Relaxed structures from a DFT study of interstitial O in In2O3 (Ia-3)

They can include metastable forms and reference structures, such as a clean host or a free molecule. Learned potentials proposed many of the starting structures, and made any amorphous part.

A periodic cell (In64O97, charge +1, net moment 1 μB), relaxed in HSE06:
161
Lattice="0 -10.157 -10.157 0 -10.157 10.157 -10.157 0 10.157" pbc="T T T"
In -2.189 -10.148 -7.625
In -0.006 -7.613 -7.28
O -0.959 -11.572 -6.427
O -1.415 -8.804 -6.05
In -2.576 -12.333 -5.115
In -5.076 -10.146 -5.062
In 0.001 -10.146 -5.082
O -1.505 -13.963 -4.216
O -3.645 -8.812 -4.099
O -4.114 -11.574 -3.731
O -1.371 -11.141 -3.711
O -0.969 -6.506 -3.74
In -0.117 -12.824 -3.127
In -2.218 -15.268 -2.538
In -2.871 -10.159 -2.53
In -2.191 -5.076 -2.54
In -5.08 -12.697 -2.196
In -0.011 -7.621 -2.199
O -3.735 -14.261 -1.423
O -0.988 -13.821 -1.424
O -6.419 -11.131 -1.418
O -1.326 -9.186 -1.388
O -4.108 -8.742 -1.345
O -0.966 -3.659 -1.336
O -1.41 -16.578 -0.971
O -3.646 -11.497 -0.97
O -1.424 -6.424 -0.974
In -5.068 -15.222 0
In -2.518 -13.02 -0.018
In -7.62 -12.355 -0.002
In -5.082 -10.164 0.002
In -2.568 -7.954 -0.015
In -5.05 -5.112 -0.007
In -0.004 -5.087 0.001
In -2.549 -2.882 0.001
O -3.646 -16.564 0.967
O -1.384 -11.465 0.988
O -6.504 -8.822 0.969
O -3.657 -6.43 0.974
O -1.432 -1.343 0.963
O -0.965 -18.896 1.342
O -4.084 -13.798 1.342
O -4.121 -3.66 1.345
O -1.324 -14.241 1.383
O -6.053 -11.586 1.35
O -8.818 -11.131 1.417
O -3.739 -9.194 1.422
O -1.023 -8.661 1.397
O -6.419 -6.061 1.425
O -1.35 -4.112 1.422
In -5.083 -7.625 2.194
In -0.005 -2.541 2.185
In -2.872 -15.22 2.53
In -7.279 -10.164 2.535
In -2.889 -5.082 2.534
In -2.219 -10.155 2.569
In -5.081 -12.703 2.883
In -5.051 -2.548 2.929
O -1.341 -16.191 3.648
O -1.352 -6.068 3.641
O -4.1 -16.645 3.734
O -6.419 -14.264 3.662
O -9.189 -13.811 3.726
O -0.972 -11.578 3.738
O -3.742 -11.138 3.666
O -8.81 -9.189 3.666
O -6.048 -8.743 3.73
O -4.111 -6.501 3.733
O -6.428 -4.103 3.659
O -3.731 -0.949 3.66
O -3.658 -13.89 4.111
O -6.516 -11.498 4.123
O -1.418 -8.823 4.122
O -8.746 -6.425 4.109
O -3.669 -3.74 4.101
In -0.004 -5.129 5.03
In -2.54 -17.423 5.074
In -5.076 -15.235 5.081
In -0.004 -15.23 5.084
In -7.616 -13.047 5.076
In -2.54 -12.359 5.09
In -5.066 -10.158 5.066
In -0.002 -10.162 5.09
In -7.605 -7.946 5.051
In -2.546 -7.283 5.073
In -5.088 -5.082 5.075
In -7.621 -2.881 5.089
O -6.497 -16.575 6.049
O -3.653 -8.818 6.047
O -6.504 -6.421 6.045
O -1.421 -13.894 6.056
O -8.742 -11.514 6.147
O -8.829 -14.319 6.427
O -6.071 -13.815 6.442
O -4.123 -11.578 6.43
O -9.166 -8.732 6.422
O -0.978 -6.513 6.416
O -6.049 -3.661 6.421
O -6.421 -19.339 6.505
O -3.734 -16.202 6.5
O -1.351 -11.135 6.505
O -6.383 -9.163 6.48
O -3.742 -6.054 6.49
O -8.815 -4.112 6.511
In -5.074 -17.773 7.272
In -5.063 -7.598 7.269
In -7.276 -15.238 7.615
In -2.884 -10.156 7.617
In -7.886 -10.075 7.57
In -7.276 -5.079 7.62
In -10.156 -17.776 7.959
In -5.084 -12.698 7.967
O -8.809 -16.187 8.734
O -3.721 -14.261 8.734
O -9.708 -11.447 8.737
O -1.349 -9.186 8.737
O -8.813 -6.082 8.734
O -6.052 -16.664 8.81
O -6.522 -11.138 8.793
O -4.106 -8.723 8.806
O -6.045 -6.496 8.81
O -9.184 -1.416 8.814
O -8.911 -12.476 8.867
O -8.74 -18.962 9.18
O -6.442 -13.913 9.217
O -3.699 -11.493 9.188
O -8.716 -8.866 9.185
O -6.501 -3.737 9.187
In -10.144 -15.224 10.14
In -5.072 -10.11 10.146
In -7.618 -17.432 10.16
In 0 -10.158 10.152
In -2.527 -7.953 10.161
In -7.602 -7.263 10.154
In -10.147 -9.993 10.339
In -7.375 -12.46 10.41
O -6.497 -8.8 11.133
O -8.74 -3.743 11.12
O -8.699 -13.913 11.193
O -9.192 -16.659 11.493
O -8.75 -11.134 11.535
O -9.177 -6.516 11.492
O -5.937 -11.514 11.575
O -3.728 -9.164 11.577
O -6.41 -6.037 11.574
In -10.148 -12.695 12.366
In -5.066 -7.598 12.356
In -7.96 -15.265 12.721
In -7.248 -10.124 12.728
In -7.953 -5.07 12.682
In -10.147 -7.605 13.066
O -8.818 -9.194 13.807
O -9.19 -13.809 13.911
O -6.039 -8.719 13.902
O -8.717 -6.431 14.245
O -6.496 -11.496 14.277
In -7.612 -7.961 15.246
O -8.739 -11.499 16.214
O -9.182 -8.733 16.574
In -10.156 -12.698 17.44
In -7.959 -10.156 17.779

A periodic cell (In64O97, charge +2), relaxed in HSE06:
161
Lattice="0 -10.157 -10.157 0 -10.157 10.157 -10.157 0 10.157" pbc="T T T"
In -0.004 -10.15 -10.139
In -2.211 -10.135 -7.594
In -0.006 -7.603 -7.27
O -0.995 -11.565 -6.282
O -1.415 -8.825 -5.998
In -2.608 -12.449 -5.177
O -3.747 -8.807 -4.164
O -1.395 -13.759 -4.071
O -4.068 -11.636 -3.796
O -0.967 -6.445 -3.761
O -1.241 -10.922 -3.174
In -3.259 -10.133 -2.575
In -2.203 -15.231 -2.532
In -2.204 -5.062 -2.547
In -0.004 -17.767 -2.199
In -5.1 -12.728 -2.181
O -0.674 -10.166 -2.122
O -1.46 -9.012 -1.988
O -3.73 -14.246 -1.416
O -6.412 -11.123 -1.434
O -0.964 -13.839 -1.325
O -4.127 -8.677 -1.31
O -0.971 -3.673 -1.335
O -1.425 -16.582 -0.975
O -3.693 -11.477 -0.968
O -1.405 -6.482 -0.991
In -0.001 -15.26 0.019
In -5.08 -15.234 0.009
In -2.537 -13.036 -0.002
In -7.638 -12.356 0.004
In -5.119 -10.158 0.042
In -2.58 -7.903 0.041
In -0.013 -5.071 0.018
In -2.538 -2.877 0.012
O -1.386 -11.494 0.931
O -3.662 -16.57 0.969
O -6.511 -8.814 0.984
O -3.676 -6.405 0.981
O -1.424 -1.346 1.044
O -0.973 -8.762 1.21
O -4.106 -13.797 1.336
O -4.115 -3.662 1.334
O -0.986 -18.895 1.371
O -1.35 -14.263 1.422
O -6.071 -11.586 1.352
O -8.83 -11.131 1.442
O -3.735 -9.174 1.413
O -6.424 -6.055 1.415
O -1.351 -4.104 1.434
In -0.006 -12.741 2.216
In -5.104 -7.613 2.209
In -0.008 -2.531 2.221
In -2.893 -15.232 2.538
In -7.276 -10.166 2.545
In -2.207 -10.175 2.514
In -2.894 -5.092 2.526
In -5.084 -12.697 2.888
In -0.011 -7.614 2.858
In -5.112 -2.568 2.857
O -1.351 -16.209 3.65
O -3.748 -11.124 3.643
O -8.803 -9.17 3.637
O -3.752 -0.999 3.633
O -4.114 -16.655 3.734
O -6.431 -14.256 3.654
O -9.2 -13.792 3.748
O -0.985 -11.575 3.711
O -6.047 -8.745 3.741
O -4.114 -6.515 3.733
O -1.352 -6.039 3.652
O -6.434 -4.115 3.664
O -1.427 -8.802 4.037
O -3.661 -13.889 4.105
O -6.516 -11.492 4.128
O -8.736 -6.421 4.11
O -3.69 -3.789 4.075
In -10.076 -10.118 5.045
In -2.545 -17.417 5.076
In -5.081 -15.225 5.068
In -0.006 -15.209 5.063
In -7.612 -13.036 5.078
In -2.543 -12.343 5.074
In -5.07 -10.154 5.088
In -0.005 -10.155 5.057
In -7.585 -7.946 5.065
In -2.541 -7.273 5.069
In -5.1 -5.106 5.073
In -0.009 -5.068 5.061
In -7.627 -2.883 5.086
O -6.515 -16.571 6.029
O -3.642 -8.805 6.049
O -1.424 -13.87 6.052
O -8.797 -11.509 6.094
O -6.496 -6.42 6.062
O -6.049 -13.811 6.422
O -4.096 -11.57 6.419
O -9.135 -8.71 6.401
O -0.976 -6.451 6.415
O -6.039 -3.649 6.417
O -6.429 -19.355 6.491
O -3.735 -16.213 6.494
O -8.788 -14.302 6.478
O -1.336 -11.111 6.483
O -6.412 -9.186 6.511
O -3.732 -6.034 6.495
O -8.811 -4.107 6.51
In -5.124 -17.734 7.244
In -0.004 -12.69 7.276
In -5.064 -7.617 7.284
In -10.024 -12.819 7.368
In -7.259 -15.247 7.62
In -7.935 -10.163 7.641
In -2.866 -10.151 7.618
In -7.253 -5.06 7.617
In -10.037 -7.464 7.87
In -5.056 -12.692 7.953
O -8.815 -16.201 8.733
O -3.728 -14.268 8.738
O -6.383 -11.125 8.737
O -6.056 -16.662 8.811
O -1.334 -9.186 8.753
O -4.092 -8.731 8.816
O -6.05 -6.498 8.817
O -8.782 -6.01 8.76
O -9.193 -1.42 8.825
O -9.059 -11.668 8.888
O -8.738 -18.972 9.183
O -6.475 -13.908 9.174
O -3.627 -11.498 9.188
O -8.825 -8.813 9.183
O -6.503 -3.733 9.198
In -5.083 -15.235 10.15
In -5.059 -10.151 10.149
In -7.627 -17.434 10.154
In -7.542 -12.412 10.201
In -2.539 -7.958 10.163
In -7.618 -7.27 10.165
In -9.99 -10.232 10.293
O -8.728 -13.921 11.145
O -6.52 -8.821 11.106
O -8.748 -3.736 11.144
O -9.188 -16.674 11.5
O -6.027 -11.568 11.498
O -9.203 -6.507 11.491
O -3.747 -9.174 11.593
O -6.432 -6.049 11.579
O -8.764 -11.2 11.668
In -5.085 -7.604 12.342
In -7.961 -15.253 12.701
In -7.257 -10.145 12.703
In -7.966 -5.073 12.696
O -8.831 -9.175 13.788
O -9.185 -13.818 13.905
O -6.075 -8.719 13.874
O -8.752 -6.41 14.247
O -6.506 -11.511 14.253
In -5.124 -10.154 15.168
In -7.647 -7.95 15.226
O -8.74 -11.493 16.202
O -9.204 -8.724 16.564
In -7.977 -10.154 17.772

A periodic cell (In64O97, charge -2), relaxed in HSE06:
161
Lattice="0 -10.157 -10.157 0 -10.157 10.157 -10.157 0 10.157" pbc="T T T"
In -2.197 -10.149 -7.616
O -0.97 -11.568 -6.414
O -1.422 -8.805 -6.053
In -2.546 -12.345 -5.08
In -0.014 -10.143 -5.065
In -0.017 -5.076 -5.053
O -1.427 -13.89 -4.112
O -3.65 -8.778 -4.111
O -4.115 -11.589 -3.746
O -1.352 -11.131 -3.657
O -0.967 -6.507 -3.7
In -0.008 -12.694 -2.882
In -2.191 -15.243 -2.538
In -2.911 -10.185 -2.532
In -2.285 -5.207 -2.436
In -0.003 -17.776 -2.193
In -5.075 -12.712 -2.191
O -3.733 -14.297 -1.433
O -6.461 -11.182 -1.425
O -1.379 -9.189 -1.429
O -4.252 -9.004 -1.402
O -3.64 -6.517 -1.439
O -0.973 -13.817 -1.348
O -0.972 -3.692 -1.33
O -1.437 -16.582 -0.969
O -3.666 -11.588 -0.96
O -1.152 -6.481 -0.826
In -4.915 -5.243 -0.164
In -2.643 -7.872 -0.129
In -0.006 -15.24 -0.001
In -2.533 -13.064 0
In -7.633 -12.365 -0.016
In -5.103 -10.216 0.025
In -0.026 -10.14 0.002
In -2.541 -2.858 -0.007
O -3.645 -16.581 0.938
O -1.415 -11.517 0.968
O -6.527 -8.84 1.003
O -1.423 -1.328 0.977
O -3.604 -6.441 1.172
O -0.966 -18.887 1.345
O -4.11 -13.821 1.328
O -6.074 -11.606 1.348
O -4.09 -3.677 1.314
O -1.339 -14.274 1.419
O -8.823 -11.132 1.423
O -3.749 -9.185 1.386
O -0.967 -8.748 1.352
O -6.392 -6.067 1.401
O -1.317 -4.075 1.449
In -5.072 -7.616 2.221
In 0.001 -2.533 2.207
In -2.888 -15.239 2.523
In -7.286 -10.158 2.545
In -2.197 -10.128 2.508
In -2.866 -5.056 2.563
In -5.063 -12.68 2.871
In -10.155 -7.611 2.89
In -5.069 -2.555 2.852
O -4.119 -16.648 3.647
O -1.333 -16.199 3.646
O -6.427 -14.24 3.629
O -3.731 -11.1 3.646
O -9.182 -13.812 3.744
O -0.97 -11.567 3.725
O -8.821 -9.188 3.668
O -1.328 -6.043 3.67
O -6.415 -4.11 3.657
O -3.736 -0.964 3.655
O -6.056 -8.734 3.751
O -4.122 -6.511 3.81
O -3.654 -13.853 4.053
O -6.502 -11.491 4.103
O -1.42 -8.807 4.117
O -8.734 -6.421 4.114
O -3.658 -3.726 4.109
In -5.103 -15.211 5.02
In -5.081 -20.288 5.095
In -2.546 -17.402 5.051
In -10.153 -15.24 5.084
In -7.624 -13.028 5.078
In -2.53 -12.36 5.077
In -5.073 -10.151 5.074
In 0 -10.157 5.079
In -7.62 -7.96 5.086
In -2.538 -7.271 5.082
In -5.074 -5.079 5.085
In -7.622 -2.883 5.071
O -1.409 -13.884 6.046
O -8.746 -11.493 6.048
O -6.464 -16.566 6.05
O -3.656 -8.811 6.053
O -6.497 -6.427 6.051
O -3.676 -16.061 6.231
O -6.082 -13.787 6.396
O -4.114 -11.565 6.406
O -9.183 -8.735 6.43
O -0.975 -6.501 6.424
O -6.04 -3.66 6.417
O -6.43 -19.347 6.488
O -8.829 -14.258 6.501
O -1.35 -11.119 6.498
O -6.424 -9.191 6.505
O -3.732 -6.047 6.515
O -8.797 -4.11 6.493
In -0.029 -12.727 7.276
In -5.071 -7.617 7.269
In -4.95 -17.671 7.364
In -7.299 -15.242 7.62
In -7.969 -10.159 7.625
In -2.886 -10.154 7.616
In -7.25 -5.078 7.611
In -5.101 -12.673 7.944
In -10.129 -7.61 7.99
O -8.889 -16.191 8.724
O -3.716 -14.063 8.682
O -6.431 -11.126 8.736
O -1.346 -9.182 8.735
O -8.726 -6.038 8.744
O -6.251 -16.711 8.794
O -9.192 -11.58 8.814
O -4.11 -8.72 8.81
O -6.017 -6.512 8.812
O -9.213 -1.432 8.809
O -8.749 -18.986 9.192
O -6.48 -13.922 9.169
O -3.646 -11.425 9.2
O -8.725 -8.824 9.193
O -6.493 -3.751 9.188
In -7.602 -12.384 10.147
In -2.541 -7.966 10.149
In -5.067 -5.09 10.146
In -7.641 -17.448 10.18
In -5.077 -10.151 10.153
In -0.006 -10.161 10.152
In -7.602 -7.269 10.153
In -10.098 -5.054 10.182
O -8.736 -13.899 11.126
O -6.497 -8.819 11.119
O -8.708 -3.73 11.152
O -9.188 -16.656 11.509
O -6.047 -11.578 11.493
O -9.131 -6.503 11.539
O -8.804 -11.135 11.567
O -3.73 -9.184 11.575
O -6.406 -6.047 11.571
In -5.079 -7.624 12.329
In -10.15 -12.692 12.352
In -7.93 -15.245 12.68
In -7.274 -10.164 12.7
In -7.949 -5.094 12.712
In -10.155 -7.627 13.032
O -8.804 -9.187 13.826
O -9.179 -13.825 13.882
O -6.047 -8.742 13.876
O -6.489 -11.51 14.257
O -8.725 -6.426 14.292
In -7.587 -7.959 15.265
O -8.747 -11.51 16.205
O -9.195 -8.737 16.585
In -7.954 -10.159 17.765

A periodic cell (In64O97, charge +1, net moment 1 μB), relaxed in HSE06:
161
Lattice="0 -10.157 -10.157 0 -10.157 10.157 -10.157 0 10.157" pbc="T T T"
In 0 -10.154 -10.139
In -2.207 -10.139 -7.594
In -0.001 -7.607 -7.27
O -0.99 -11.569 -6.283
O -1.411 -8.829 -5.998
In -2.603 -12.454 -5.177
O -3.742 -8.811 -4.164
O -1.39 -13.765 -4.069
O -4.062 -11.641 -3.797
O -0.963 -6.449 -3.762
O -1.236 -10.928 -3.168
In -3.253 -10.137 -2.575
In -2.199 -15.234 -2.532
In -2.199 -5.066 -2.546
In 0 -17.771 -2.2
In -5.095 -12.731 -2.182
O -0.667 -10.166 -2.121
O -1.454 -9.013 -1.994
O -3.726 -14.249 -1.416
O -6.406 -11.126 -1.434
O -0.96 -13.842 -1.323
O -4.121 -8.679 -1.309
O -0.967 -3.675 -1.334
O -1.421 -16.585 -0.975
O -3.687 -11.48 -0.967
O -1.399 -6.483 -0.992
In -5.075 -15.237 0.01
In -2.532 -13.038 -0.001
In -7.634 -12.36 0.004
In -5.113 -10.162 0.042
In -2.575 -7.905 0.042
In -0.008 -5.074 0.019
In -2.533 -2.879 0.012
O -1.382 -11.496 0.933
O -3.656 -16.573 0.97
O -6.507 -8.818 0.985
O -3.67 -6.407 0.982
O -1.421 -1.347 1.043
O -0.968 -8.764 1.211
O -4.102 -13.801 1.336
O -4.11 -3.665 1.333
O -0.981 -18.897 1.37
O -1.345 -14.266 1.423
O -6.068 -11.591 1.352
O -8.826 -11.134 1.442
O -3.732 -9.177 1.415
O -6.418 -6.059 1.416
O -1.345 -4.107 1.435
In -0.002 -12.745 2.217
In -5.099 -7.617 2.21
In -0.003 -2.534 2.223
In -2.887 -15.235 2.538
In -7.272 -10.169 2.546
In -2.203 -10.178 2.515
In -2.888 -5.096 2.526
In -5.079 -12.7 2.887
In -0.006 -7.618 2.857
In -5.108 -2.572 2.856
O -1.345 -16.213 3.649
O -3.744 -11.129 3.643
O -8.799 -9.173 3.636
O -3.749 -1.003 3.631
O -4.109 -16.659 3.735
O -6.425 -14.26 3.654
O -9.193 -13.795 3.749
O -0.98 -11.58 3.713
O -6.043 -8.748 3.742
O -4.109 -6.52 3.735
O -1.346 -6.044 3.651
O -6.428 -4.118 3.663
O -1.424 -8.807 4.038
O -3.654 -13.893 4.105
O -6.511 -11.495 4.128
O -8.732 -6.423 4.11
O -3.685 -3.795 4.075
In -10.071 -10.123 5.044
In -2.541 -17.421 5.076
In -5.076 -15.229 5.068
In -0.002 -15.212 5.063
In -7.607 -13.039 5.079
In -2.538 -12.348 5.074
In -5.065 -10.158 5.088
In -0.001 -10.159 5.058
In -7.58 -7.948 5.065
In -2.536 -7.278 5.069
In -5.095 -5.11 5.073
In -0.005 -5.071 5.061
In -7.622 -2.886 5.086
O -6.511 -16.574 6.03
O -1.42 -13.875 6.053
O -8.791 -11.512 6.096
O -3.637 -8.81 6.05
O -6.493 -6.423 6.063
O -6.044 -13.814 6.422
O -4.091 -11.575 6.419
O -9.13 -8.713 6.4
O -0.972 -6.457 6.415
O -6.035 -3.652 6.416
O -6.423 -19.358 6.492
O -3.731 -16.217 6.496
O -8.783 -14.307 6.479
O -1.331 -11.115 6.485
O -6.406 -9.189 6.512
O -3.728 -6.038 6.496
O -8.807 -4.11 6.51
In -5.12 -17.738 7.246
In 0.001 -12.693 7.277
In -5.06 -7.62 7.285
In -10.018 -12.823 7.37
In -7.255 -15.251 7.62
In -7.93 -10.166 7.641
In -2.861 -10.155 7.618
In -7.249 -5.063 7.617
In -10.03 -7.465 7.869
In -5.052 -12.695 7.953
O -8.812 -16.205 8.733
O -3.725 -14.271 8.737
O -6.378 -11.129 8.737
O -6.051 -16.666 8.813
O -1.329 -9.189 8.752
O -4.087 -8.734 8.817
O -6.045 -6.502 8.818
O -8.776 -6.011 8.761
O -9.189 -1.424 8.825
O -9.055 -11.67 8.89
O -8.732 -18.977 9.182
O -6.472 -13.912 9.174
O -3.623 -11.501 9.187
O -8.819 -8.816 9.182
O -6.499 -3.737 9.198
In -5.054 -10.155 10.149
In -7.622 -17.439 10.154
In -10.154 -15.264 10.177
In -5.078 -15.239 10.15
In -7.537 -12.417 10.202
In -2.534 -7.96 10.163
In -7.613 -7.274 10.165
In -9.985 -10.234 10.296
O -8.723 -13.926 11.145
O -6.516 -8.825 11.106
O -8.742 -3.739 11.144
O -9.182 -16.679 11.5
O -6.023 -11.572 11.497
O -9.196 -6.51 11.491
O -3.744 -9.177 11.594
O -6.426 -6.052 11.58
O -8.759 -11.205 11.67
In -5.08 -7.608 12.344
In -7.956 -15.257 12.701
In -7.253 -10.148 12.703
In -7.96 -5.076 12.697
O -8.827 -9.179 13.787
O -9.179 -13.821 13.905
O -6.07 -8.721 13.875
O -8.747 -6.413 14.248
O -6.503 -11.514 14.253
In -5.119 -10.159 15.169
In -7.642 -7.953 15.227
O -8.735 -11.496 16.203
O -9.199 -8.727 16.564
In -7.971 -10.158 17.772

A periodic cell (In64O97, charge +2), relaxed in HSE06:
161
Lattice="0 -10.157 -10.157 0 -10.157 10.157 -10.157 0 10.157" pbc="T T T"
In -2.203 -10.153 -7.647
In -0.012 -7.623 -7.268
O -0.966 -11.585 -6.433
O -1.437 -8.797 -6.079
In -2.591 -12.326 -5.118
In -0.008 -10.104 -5.132
O -1.501 -13.942 -4.071
O -3.655 -8.803 -4.116
O -1.379 -11.088 -3.767
O -4.106 -11.56 -3.733
O -0.973 -6.498 -3.749
In -0.042 -12.68 -3.272
In -2.266 -15.35 -2.607
In -2.879 -10.132 -2.547
In -2.195 -5.068 -2.542
In -5.053 -12.682 -2.2
In -0.01 -7.603 -2.209
O -3.55 -14.22 -1.401
O -6.414 -11.133 -1.425
O -1.356 -9.149 -1.418
O -4.119 -8.732 -1.351
O -0.972 -3.648 -1.336
O -0.584 -13.495 -1.237
O -1.403 -16.479 -0.989
O -3.646 -11.484 -0.971
O -1.417 -6.407 -0.98
In -5.043 -15.239 -0.003
In -7.601 -12.354 -0.005
In -5.083 -10.151 -0.004
In -2.567 -7.938 -0.021
In -5.052 -5.109 -0.002
In 0.001 -5.077 -0.006
In -2.551 -2.878 -0.003
In -2.581 -12.959 0.097
In -0.035 -10.019 0.107
O -1.432 -1.331 0.949
O -3.629 -16.565 0.957
O -1.41 -11.46 1.021
O -6.495 -8.831 0.973
O -3.648 -6.421 0.973
O -0.975 -18.878 1.323
O -6.038 -11.587 1.341
O -4.115 -3.66 1.348
O -1.318 -14.246 1.362
O -4.098 -13.815 1.355
O -8.813 -11.13 1.417
O -3.735 -9.188 1.418
O -1.013 -8.671 1.374
O -6.401 -6.071 1.43
O -1.34 -4.102 1.42
In -5.072 -7.632 2.197
In -2.871 -15.231 2.543
In -7.271 -10.166 2.53
In -2.877 -5.077 2.529
In -2.215 -10.142 2.573
In -5.078 -12.696 2.89
In -5.055 -2.548 2.916
O -1.33 -16.184 3.64
O -6.415 -14.275 3.647
O -8.808 -9.179 3.647
O -3.741 -0.952 3.646
O -4.1 -16.651 3.723
O -9.197 -13.816 3.739
O -0.961 -11.582 3.742
O -3.733 -11.138 3.667
O -6.048 -8.745 3.738
O -4.105 -6.501 3.726
O -1.347 -6.058 3.655
O -6.407 -4.103 3.679
O -3.655 -13.892 4.107
O -6.499 -11.504 4.103
O -1.409 -8.822 4.111
O -8.746 -6.429 4.129
O -3.646 -3.744 4.114
In -7.586 -13.058 5.045
In -2.558 -7.31 5.041
In -5.084 -20.298 5.077
In -2.543 -17.416 5.072
In -5.075 -15.242 5.076
In -2.534 -12.358 5.09
In -5.071 -10.168 5.069
In -7.607 -7.96 5.063
In -10.153 -5.064 5.093
In -5.091 -5.091 5.068
In -7.611 -2.875 5.102
O -6.509 -16.574 6.045
O -8.692 -11.467 6.043
O -3.66 -8.828 6.042
O -6.508 -6.43 6.047
O -1.415 -13.888 6.059
O -6.073 -13.823 6.429
O -4.125 -11.585 6.43
O -9.181 -8.736 6.416
O -0.985 -6.525 6.404
O -6.019 -3.666 6.434
O -6.421 -19.339 6.494
O -3.738 -16.198 6.496
O -8.834 -14.274 6.454
O -1.349 -11.126 6.512
O -6.402 -9.193 6.497
O -3.775 -6.091 6.472
O -8.799 -4.102 6.525
In -5.079 -17.771 7.263
In -5.091 -7.633 7.265
In -7.28 -15.246 7.614
In -2.887 -10.157 7.616
In -7.929 -10.101 7.586
In -7.257 -5.077 7.622
In -10.134 -17.771 7.948
In -5.092 -12.71 7.957
O -3.734 -14.259 8.735
O -9.759 -11.484 8.677
O -1.353 -9.136 8.728
O -8.796 -6.073 8.734
O -6.051 -16.662 8.807
O -8.816 -16.188 8.755
O -6.597 -11.201 8.792
O -4.119 -8.738 8.805
O -6.021 -6.489 8.809
O -9.177 -1.412 8.82
O -8.733 -18.96 9.172
O -6.474 -13.927 9.199
O -3.722 -11.495 9.183
O -8.738 -8.861 9.174
O -6.421 -3.733 9.189
O -9.69 -12.675 9.412
In -5.092 -10.135 10.148
In -2.537 -7.95 10.147
In -7.606 -7.269 10.148
In -10.15 -20.305 10.15
In -7.583 -17.453 10.153
In -10.103 -15.341 10.272
In -7.437 -12.484 10.355
O -6.508 -8.816 11.115
O -8.72 -3.74 11.114
O -8.657 -13.977 11.248
O -9.141 -16.729 11.528
O -5.978 -11.551 11.549
O -8.769 -11.158 11.481
O -9.174 -6.508 11.489
O -3.741 -9.169 11.563
O -6.401 -6.051 11.565
In -5.072 -7.611 12.348
In -10.155 -2.538 12.335
In -10.125 -12.696 12.376
In -7.265 -10.145 12.701
In -7.95 -5.081 12.674
In -7.917 -15.291 12.768
In -10.143 -7.609 13.047
O -8.82 -9.205 13.789
O -9.177 -13.808 13.927
O -6.05 -8.728 13.883
O -8.722 -6.432 14.248
O -6.499 -11.5 14.267
In -10.152 -10.166 15.243
In -7.611 -7.969 15.23
In -10.152 -5.131 15.201
O -8.735 -11.495 16.217
O -9.179 -8.728 16.564
In -10.153 -12.692 17.445
In -7.953 -10.158 17.773
